Relaxed structures from a DFT study of Br on Nb's site in Nb (Im-3m)

They can include metastable forms and reference structures, such as a clean host or a free molecule. Learned potentials proposed many of the starting structures, and made any amorphous part.

A periodic cell (BrNb215), relaxed in r2SCAN:
216
Lattice="-9.9131 9.9131 9.9131 9.9131 -9.9131 9.9131 9.9131 9.9131 -9.9131" pbc="T T T"
Nb 6.593 6.597 -6.593
Nb 6.596 9.922 -6.596
Nb 4.953 4.958 -4.953
Nb 8.259 4.962 -4.959
Nb 11.559 4.962 -4.964
Nb 4.954 8.265 -4.954
Nb 8.26 8.267 -4.965
Nb 4.948 11.566 -4.948
Nb 6.609 3.303 -3.298
Nb 9.912 3.305 -3.304
Nb 13.215 3.303 -3.3
Nb 3.297 6.602 -3.297
Nb 6.61 6.613 -3.302
Nb 9.911 6.612 -3.316
Nb 3.3 9.907 -3.3
Nb 6.607 9.913 -3.299
Nb 3.298 13.209 -3.298
Nb 8.266 1.653 -1.655
Nb 8.258 4.956 -1.654
Nb 11.563 4.957 -1.658
Nb 1.652 8.249 -1.652
Nb 8.262 8.259 -1.656
Nb 1.652 11.555 -1.652
Nb 1.66 14.864 -1.66
Nb 14.878 1.653 -1.647
Nb 1.647 4.933 -1.647
Nb 4.951 4.949 -1.646
Nb 4.956 8.255 -1.65
Nb 4.956 11.561 -1.644
Nb 16.499 0.008 0.008
Nb -0.008 3.327 0.008
Nb 3.296 3.285 0.003
Nb 6.606 3.302 0.002
Nb 9.911 3.306 -0.003
Nb 13.212 3.306 0
Nb 0.002 6.609 -0.002
Nb 3.301 6.597 0.002
Nb 6.608 6.609 0.002
Nb 9.911 6.604 -0.007
Nb 0.001 9.91 -0.001
Nb 3.309 9.906 0.002
Nb 6.607 9.91 0.002
Nb 0.003 13.2 -0.003
Nb 3.305 13.212 0.003
Nb 0.011 16.455 -0.011
Br -0.16 0.16 0.16
Nb 11.557 4.957 1.648
Nb 8.26 8.259 1.647
Nb 8.266 -1.655 1.653
Nb 14.878 -1.647 1.653
Nb -1.72 1.72 1.72
Nb 1.683 1.668 1.668
Nb 4.956 1.655 1.655
Nb 8.262 1.653 1.653
Nb 11.561 1.651 1.651
Nb 14.856 1.659 1.659
Nb 1.647 4.948 1.653
Nb -1.659 4.97 1.659
Nb 4.951 4.954 1.654
Nb 8.257 4.957 1.651
Nb -1.651 8.265 1.651
Nb 1.654 8.257 1.651
Nb 4.957 8.26 1.655
Nb -1.653 11.564 1.653
Nb 1.655 11.56 1.653
Nb 4.956 11.564 1.657
Nb -1.655 14.87 1.655
Nb 1.657 14.872 1.651
Nb -1.668 18.143 1.668
Nb 6.609 -3.298 3.303
Nb 9.912 -3.304 3.305
Nb 13.215 -3.3 3.303
Nb -0.008 0.008 3.327
Nb 3.296 0.003 3.285
Nb 6.606 0.002 3.302
Nb 9.911 -0.003 3.306
Nb 13.212 0 3.306
Nb -3.341 3.341 3.341
Nb -0.009 3.317 3.317
Nb 3.316 3.321 3.321
Nb 6.607 3.303 3.303
Nb 9.905 3.3 3.3
Nb 13.203 3.302 3.302
Nb -3.302 6.624 3.302
Nb 0 6.614 3.306
Nb 3.3 6.611 3.303
Nb 6.61 6.615 3.305
Nb 9.91 6.608 3.299
Nb -3.3 9.921 3.3
Nb 0.003 9.915 3.306
Nb 3.304 9.915 3.305
Nb 6.611 9.915 3.307
Nb -3.303 13.22 3.303
Nb -0.002 13.22 3.302
Nb 3.298 13.218 3.303
Nb -0.003 16.53 3.285
Nb 1.647 -1.647 4.933
Nb 4.951 -1.646 4.949
Nb 1.647 1.653 4.948
Nb 4.953 -4.953 4.958
Nb 8.259 -4.959 4.962
Nb 11.559 -4.964 4.962
Nb 8.258 -1.654 4.956
Nb 11.563 -1.658 4.957
Nb 11.557 1.648 4.957
Nb -1.659 1.659 4.97
Nb 4.951 1.654 4.954
Nb 8.257 1.651 4.957
Nb -4.962 4.962 4.962
Nb -1.653 4.965 4.965
Nb 1.648 4.959 4.959
Nb 4.955 4.96 4.96
Nb 8.259 4.957 4.957
Nb 11.559 4.953 4.953
Nb -4.953 8.267 4.953
Nb -1.648 8.269 4.957
Nb 1.658 8.264 4.957
Nb 4.964 8.267 4.962
Nb 8.262 8.256 4.959
Nb -4.957 11.568 4.957
Nb -1.651 11.57 4.957
Nb 1.654 11.568 4.956
Nb 4.959 11.567 4.962
Nb 6.593 -6.593 6.597
Nb 3.297 -3.297 6.602
Nb 6.61 -3.302 6.613
Nb 9.911 -3.316 6.612
Nb 0.002 -0.002 6.609
Nb 3.301 0.002 6.597
Nb 6.608 0.002 6.609
Nb 9.911 -0.007 6.604
Nb -3.302 3.302 6.624
Nb 0 3.306 6.614
Nb 3.3 3.303 6.611
Nb 6.61 3.305 6.615
Nb 9.91 3.299 6.608
Nb -6.599 6.599 6.599
Nb -3.296 6.616 6.616
Nb 0.006 6.614 6.614
Nb 3.311 6.616 6.616
Nb 6.61 6.602 6.602
Nb 9.917 6.611 6.611
Nb -6.611 9.909 6.611
Nb -3.299 9.916 6.608
Nb 0.007 9.915 6.604
Nb 3.316 9.915 6.612
Nb 6.628 9.916 6.617
Nb -6.602 13.217 6.602
Nb 1.652 -1.652 8.249
Nb -8.24 8.24 8.24
Nb 8.286 8.248 8.248
Nb -8.248 11.54 8.248
Nb 4.954 -4.954 8.265
Nb 8.26 -4.965 8.267
Nb 8.262 -1.656 8.259
Nb 4.956 -1.65 8.255
Nb 8.26 1.647 8.259
Nb -1.651 1.651 8.265
Nb 1.654 1.651 8.257
Nb 4.957 1.655 8.26
Nb -4.953 4.953 8.267
Nb -1.648 4.957 8.269
Nb 1.658 4.957 8.264
Nb 4.964 4.962 8.267
Nb 8.262 4.959 8.256
Nb -4.951 8.253 8.253
Nb -1.642 8.261 8.261
Nb 1.664 8.261 8.261
Nb 4.98 8.266 8.266
Nb -4.959 11.564 8.256
Nb 1.656 11.564 8.259
Nb 6.596 -6.596 9.922
Nb 3.3 -3.3 9.907
Nb 6.607 -3.299 9.913
Nb 0.001 -0.001 9.91
Nb 3.309 0.002 9.906
Nb 6.607 0.002 9.91
Nb -3.3 3.3 9.921
Nb 0.003 3.306 9.915
Nb 3.304 3.305 9.915
Nb 6.611 3.307 9.915
Nb -6.611 6.611 9.909
Nb -3.299 6.608 9.916
Nb 0.007 6.604 9.915
Nb 3.316 6.612 9.915
Nb 6.628 6.617 9.916
Nb -6.542 9.902 9.902
Nb -3.287 9.91 9.91
Nb 0.004 9.912 9.912
Nb 3.304 9.911 9.911
Nb -8.248 8.248 11.54
Nb 4.948 -4.948 11.566
Nb 1.652 -1.652 11.555
Nb 4.956 -1.644 11.561
Nb -1.653 1.653 11.564
Nb 1.655 1.653 11.56
Nb 4.956 1.657 11.564
Nb -4.957 4.957 11.568
Nb -1.651 4.957 11.57
Nb 1.654 4.956 11.568
Nb 4.959 4.962 11.567
Nb -4.959 8.256 11.564
Nb 1.656 8.259 11.564
Nb 3.298 -3.298 13.209
Nb 0.003 -0.003 13.2
Nb 3.305 0.003 13.212
Nb -3.303 3.303 13.22
Nb -0.002 3.302 13.22
Nb 3.298 3.303 13.218
Nb -6.602 6.602 13.217
Nb 1.66 -1.66 14.864
Nb -1.655 1.655 14.87
Nb 1.657 1.651 14.872
Nb 0.011 -0.011 16.455
Nb -0.003 3.285 16.53
Nb -1.668 1.668 18.143
